Relaxed structures: Fm-3m Al(111) on I-42d CuInTe2(110)

16 cells of Al(111) on 2 of CuInTe2(110), with [2-31] along [1-11]; the film is strained by +2.5% and −3.0% in the plane and +0.5% along its normal. The learned potential PET-MAD placed the film on the substrate, for up to three pairs of terminations. DFT then relaxed up to 6 Å on each side of the interface, with the rest of the substrate held and the rest of the film rigid, and the same atoms of each slab alone.

The interface (Al96Cu22In22Te44), relaxed in r2SCAN+rVV10:
184
Lattice="7.5997 0 0 2.5454 14.3344 0 0 0 50.4" pbc="T T F"
Te 2.293 6.181 7.081
Te 7.366 13.348 7.081
Te 7.584 2.795 7.192
Te 5.057 9.963 7.192
In 7.072 0.182 8.015
Cu 2.158 3.858 8.002
In 4.545 7.349 8.015
Cu 7.23 11.025 8.002
Cu 1.48 7.069 9.345
Cu 6.552 14.236 9.345
Te 3.759 2.514 9.41
Te 8.832 9.681 9.41
In 6.33 3.646 9.54
In 3.803 10.814 9.54
Te 6.535 6.421 9.71
Te 4.008 13.589 9.71
Te 2.629 6.36 11.561
Te 7.701 13.527 11.561
In 2.54 3.551 11.715
Cu 5.075 7.165 11.697
In 7.613 10.718 11.715
Cu 2.548 14.332 11.697
Te 7.515 2.565 11.864
Te 4.988 9.732 11.864
Te 6.252 6.149 13.759
Te 3.724 13.316 13.759
In 3.8 0 13.909
Cu 6.336 3.584 13.909
In 1.273 7.167 13.909
Cu 3.809 10.751 13.909
Te 3.889 2.81 14.059
Te 8.961 9.977 14.059
Te 7.689 2.81 15.954
Te 5.162 9.977 15.954
In 0 0 16.104
Cu 2.536 3.584 16.104
In 5.072 7.167 16.104
Cu 7.609 10.751 16.104
Te 2.452 6.149 16.255
Te 7.524 13.316 16.255
Te 3.715 2.565 18.149
Te 8.788 9.732 18.149
Cu 3.8 0 18.299
In 6.336 3.584 18.299
Cu 1.273 7.167 18.299
In 3.809 10.751 18.299
Te 6.425 6.394 18.45
Te 3.898 13.561 18.45
Te 2.625 6.394 20.344
Te 7.698 13.561 20.344
Cu 0 0 20.495
In 2.536 3.584 20.495
Cu 5.072 7.167 20.495
In 7.609 10.751 20.495
Te 7.515 2.565 20.645
Te 4.988 9.732 20.645
Te 6.252 6.149 22.539
Te 3.724 13.316 22.539
In 3.8 0 22.69
Cu 6.336 3.584 22.69
In 1.273 7.167 22.69
Cu 3.809 10.751 22.69
Te 3.889 2.81 22.84
Te 8.961 9.977 22.84
Te 5.209 9.922 24.631
Te 7.681 2.804 24.705
Cu 2.51 3.577 24.844
Cu 7.579 10.831 24.8
Te 2.427 6.123 25.04
In 5.084 7.115 24.957
Te 7.535 13.356 25.046
In 2.596 14.325 24.959
Te 8.803 9.697 26.712
Te 3.666 2.572 26.88
In 3.792 10.725 26.883
In 6.276 3.579 27.019
Cu 8.719 7.153 26.979
Cu 3.809 0.02 27.091
Te 3.948 13.493 27.346
Te 6.296 6.386 27.44
Te 5.168 9.807 29.147
Te 7.819 13.553 29.071
Te 7.683 2.382 29.151
Te 2.341 6.641 29.223
In 8.029 10.668 29.209
In 2.805 3.685 29.36
Cu 5.03 7.167 29.745
Cu 2.814 13.861 29.735
Al 6.237 5.817 31.618
Al 4.694 13.885 31.582
Al 6.699 3.139 31.682
Al 8.485 7.602 31.736
Al 5.221 11.164 31.74
Al 2.547 12.086 31.694
Al 7.348 12.974 31.722
Al 4.455 1.345 31.849
Al 4.079 4.004 31.796
Al 3.593 6.711 31.812
Al 5.791 8.466 31.832
Al 7.115 0.448 31.901
Al 1.806 2.23 31.907
Al 1.292 4.912 31.905
Al 3.031 9.412 31.896
Al 7.984 10.273 31.868
Al 1.182 0.692 34.116
Al 3.411 2.513 34.12
Al 0.689 3.39 34.142
Al 5.649 4.305 34.101
Al 2.946 5.185 34.121
Al 7.846 6.09 34.125
Al 5.175 6.974 34.096
Al 2.453 7.862 34.141
Al 7.358 8.758 34.147
Al 4.66 9.664 34.111
Al 1.966 10.566 34.142
Al 6.836 11.462 34.118
Al 4.149 12.363 34.05
Al 9.074 13.228 34.071
Al 6.391 14.138 34.087
Al 6.084 1.618 34.163
Al 5.48 0.091 36.453
Al 2.789 0.987 36.453
Al 7.698 1.883 36.453
Al 5.007 2.779 36.453
Al 2.316 3.675 36.453
Al 7.225 4.571 36.453
Al 4.535 5.467 36.453
Al 1.844 6.363 36.453
Al 6.753 7.258 36.453
Al 4.062 8.154 36.453
Al 8.971 9.05 36.453
Al 6.28 9.946 36.453
Al 3.589 10.842 36.453
Al 8.498 11.738 36.453
Al 5.807 12.634 36.453
Al 3.116 13.53 36.453
Al 7.116 0.39 38.761
Al 4.426 1.286 38.761
Al 1.735 2.182 38.761
Al 6.644 3.078 38.761
Al 3.953 3.974 38.761
Al 1.262 4.869 38.761
Al 6.171 5.765 38.761
Al 3.48 6.661 38.761
Al 8.389 7.557 38.761
Al 5.698 8.453 38.761
Al 3.007 9.349 38.761
Al 7.916 10.245 38.761
Al 5.226 11.141 38.761
Al 2.535 12.037 38.761
Al 7.444 12.932 38.761
Al 4.753 13.828 38.761
Al 1.121 0.683 41.061
Al 6.03 1.579 41.061
Al 3.339 2.475 41.061
Al 0.648 3.37 41.061
Al 5.557 4.266 41.061
Al 2.866 5.162 41.061
Al 7.775 6.058 41.061
Al 5.084 6.954 41.061
Al 2.394 7.85 41.061
Al 7.303 8.746 41.061
Al 4.612 9.642 41.061
Al 1.921 10.538 41.061
Al 6.83 11.434 41.061
Al 4.139 12.329 41.061
Al 9.048 13.225 41.061
Al 6.357 14.121 41.061
Al 5.43 0.079 43.385
Al 2.739 0.975 43.385
Al 7.648 1.87 43.385
Al 4.957 2.766 43.385
Al 2.267 3.662 43.385
Al 7.175 4.558 43.385
Al 4.485 5.454 43.385
Al 1.794 6.35 43.385
Al 6.703 7.246 43.385
Al 4.012 8.142 43.385
Al 8.921 9.038 43.385
Al 6.23 9.934 43.385
Al 3.539 10.829 43.385
Al 8.448 11.725 43.385
Al 5.757 12.621 43.385
Al 3.066 13.517 43.385

The strained slab of Fm-3m Al(111) alone (Al96), relaxed in r2SCAN+rVV10:
96
Lattice="7.5997 0 0 2.5454 14.3344 0 0 0 25.6" pbc="T T F"
Al 7.18 0.458 7.012
Al 4.489 1.354 7.012
Al 1.798 2.25 7.012
Al 6.707 3.146 7.012
Al 4.016 4.042 7.012
Al 1.325 4.937 7.012
Al 6.234 5.833 7.012
Al 3.543 6.729 7.012
Al 8.452 7.625 7.012
Al 5.761 8.521 7.012
Al 3.071 9.417 7.012
Al 7.979 10.313 7.012
Al 5.289 11.209 7.012
Al 2.598 12.105 7.012
Al 7.507 13.001 7.012
Al 4.816 13.896 7.012
Al 1.165 0.734 9.319
Al 6.074 1.63 9.319
Al 3.383 2.526 9.319
Al 0.692 3.422 9.319
Al 5.601 4.318 9.319
Al 2.91 5.214 9.319
Al 7.819 6.11 9.319
Al 5.128 7.006 9.319
Al 2.437 7.902 9.319
Al 7.346 8.797 9.319
Al 4.655 9.693 9.319
Al 1.965 10.589 9.319
Al 6.873 11.485 9.319
Al 4.183 12.381 9.319
Al 9.092 13.277 9.319
Al 6.401 14.173 9.319
Al 5.472 0.134 11.646
Al 2.781 1.03 11.646
Al 7.69 1.925 11.646
Al 5 2.821 11.646
Al 2.309 3.717 11.646
Al 7.218 4.613 11.646
Al 4.527 5.509 11.646
Al 1.836 6.405 11.646
Al 6.745 7.301 11.646
Al 4.054 8.197 11.646
Al 8.963 9.092 11.646
Al 6.272 9.988 11.646
Al 3.582 10.884 11.646
Al 8.49 11.78 11.646
Al 5.8 12.676 11.646
Al 3.109 13.572 11.646
Al 7.109 0.432 13.954
Al 4.418 1.328 13.954
Al 1.727 2.224 13.954
Al 6.636 3.12 13.954
Al 3.945 4.016 13.954
Al 1.254 4.912 13.954
Al 6.163 5.808 13.954
Al 3.472 6.704 13.954
Al 8.381 7.599 13.954
Al 5.691 8.495 13.954
Al 3 9.391 13.954
Al 7.909 10.287 13.954
Al 5.218 11.183 13.954
Al 2.527 12.079 13.954
Al 7.436 12.975 13.954
Al 4.745 13.871 13.954
Al 1.113 0.725 16.253
Al 6.022 1.621 16.253
Al 3.331 2.517 16.253
Al 0.64 3.413 16.253
Al 5.549 4.309 16.253
Al 2.859 5.205 16.253
Al 7.768 6.1 16.253
Al 5.077 6.996 16.253
Al 2.386 7.892 16.253
Al 7.295 8.788 16.253
Al 4.604 9.684 16.253
Al 1.913 10.58 16.253
Al 6.822 11.476 16.253
Al 4.131 12.372 16.253
Al 9.04 13.268 16.253
Al 6.349 14.164 16.253
Al 5.422 0.121 18.577
Al 2.732 1.017 18.577
Al 7.64 1.913 18.577
Al 4.95 2.809 18.577
Al 2.259 3.705 18.577
Al 7.168 4.6 18.577
Al 4.477 5.496 18.577
Al 1.786 6.392 18.577
Al 6.695 7.288 18.577
Al 4.004 8.184 18.577
Al 8.913 9.08 18.577
Al 6.222 9.976 18.577
Al 3.532 10.872 18.577
Al 8.44 11.768 18.577
Al 5.75 12.664 18.577
Al 3.059 13.559 18.577
